Relaxed crystal structures

La2NiRhO6 (C2/m), relaxed in r2SCAN+U:
{"group": "C2/m", "cell": {"a": 9.727, "b": 5.463, "c": 5.611, "beta": 124.9}, "sites": [["La", "4i", 0.2509, 0, 0.7438], ["Ni", "2a", 0, 0, 0], ["Rh", "2d", 0, 0.5, 0.5], ["O", "4i", 0.2514, 0, 0.1628], ["O", "8j", 0.0512, 0.2509, 0.307]]}
